Relaxed surfaces of Pt2Si (I4/mmm)

Miller indices refer to the conventional cell with roughly a = 3.9 Å, c = 6.0 Å. A slab's termination, or an adsorbate's site, needn't be the most stable one. Unless it was free, the lattice is the bulk crystal's, which may come from another functional.

A (101) slab with H added as an adsorbate (1 H, 18 Pt and 9 Si atoms), relaxed in RPBE with the first 15 atoms held:
28
Lattice="-5.9869 3.6222 0 -5.9869 -3.6222 0 0 0 22.5472" pbc="T T F"
Pt -5.987 -3.133 6.103
Pt -7.983 0.489 6.103
Pt -3.991 0.489 6.103
Si -7.983 -1.909 6.629
Si -3.991 -1.909 6.629
Si -5.987 1.713 6.629
Pt -9.978 -0.732 7.569
Pt -5.987 -0.732 7.569
Pt -1.996 -0.732 7.569
Pt -7.983 -1.985 9.181
Pt -3.991 -1.985 9.181
Pt -5.987 1.637 9.181
Si -9.978 -0.776 10.024
Si -5.987 -0.776 10.024
Si -1.996 -0.776 10.024
Pt -7.982 0.435 10.843
Pt -5.982 -3.19 10.869
Pt -3.996 0.431 10.869
Pt -9.932 -0.834 12.469
Pt -6.034 -0.836 12.471
Pt -1.992 -0.789 12.462
Si -7.981 0.368 13.427
Si -6.032 -3.232 13.466
Si -3.939 0.395 13.451
Pt -4.002 -2.027 13.883
Pt -5.972 1.593 13.887
Pt -7.981 -2.008 14.172
H -2.006 1.166 15.71

A (001) slab (12 Pt and 6 Si atoms), relaxed in RPBE:
18
Lattice="5.6445 0 0 0 5.6445 0 0 0 23.2885" pbc="T T F"
Si 0 0 7.465
Pt 1.442 1.443 8.662
Pt 4.202 1.443 8.662
Pt 1.442 4.201 8.662
Pt 4.202 4.201 8.662
Si 2.822 0 10.106
Si 0 2.822 10.105
Pt 1.411 1.411 11.644
Pt 4.233 1.411 11.644
Pt 1.411 4.233 11.644
Pt 4.233 4.233 11.644
Si 0 0 13.183
Si 2.822 2.822 13.182
Pt 1.442 1.379 14.627
Pt 4.202 1.379 14.627
Pt 1.442 4.265 14.627
Pt 4.202 4.265 14.627
Si 0 2.822 15.824

A (001) slab with H added as an adsorbate (1 H, 12 Pt and 6 Si atoms), relaxed in RPBE with the first 11 atoms held:
19
Lattice="5.6445 0 0 0 5.6445 0 0 0 23.2885" pbc="T T F"
Si 0 0 6.215
Pt 1.442 1.443 7.412
Pt 4.202 1.443 7.412
Pt 1.442 4.201 7.412
Pt 4.202 4.201 7.412
Si 2.822 0 8.856
Si 0 2.822 8.855
Pt 1.411 1.411 10.394
Pt 4.233 1.411 10.394
Pt 1.411 4.233 10.394
Pt 4.233 4.233 10.394
Si 0 0 11.958
Si 2.822 2.823 11.965
Pt 1.443 1.374 13.416
Pt 4.201 1.374 13.416
Pt 1.443 4.272 13.416
Pt 4.201 4.272 13.416
Si 0 2.823 14.646
H 0 2.822 16.148

A (001) slab with H added as an adsorbate (1 H, 12 Pt and 6 Si atoms), relaxed in RPBE with the first 11 atoms held:
19
Lattice="5.6445 0 0 0 5.6445 0 0 0 23.2885" pbc="T T F"
Si 0 0 6.215
Pt 1.442 1.443 7.412
Pt 4.202 1.443 7.412
Pt 1.442 4.201 7.412
Pt 4.202 4.201 7.412
Si 2.822 0 8.856
Si 0 2.822 8.855
Pt 1.411 1.411 10.394
Pt 4.233 1.411 10.394
Pt 1.411 4.233 10.394
Pt 4.233 4.233 10.394
Si 0.004 0 11.925
Si 2.841 2.822 11.913
Pt 1.438 1.408 13.415
Pt 4.214 1.389 13.372
Pt 1.438 4.236 13.415
Pt 4.214 4.256 13.373
H 1.978 -0.001 14.336
Si 5.603 2.822 14.66
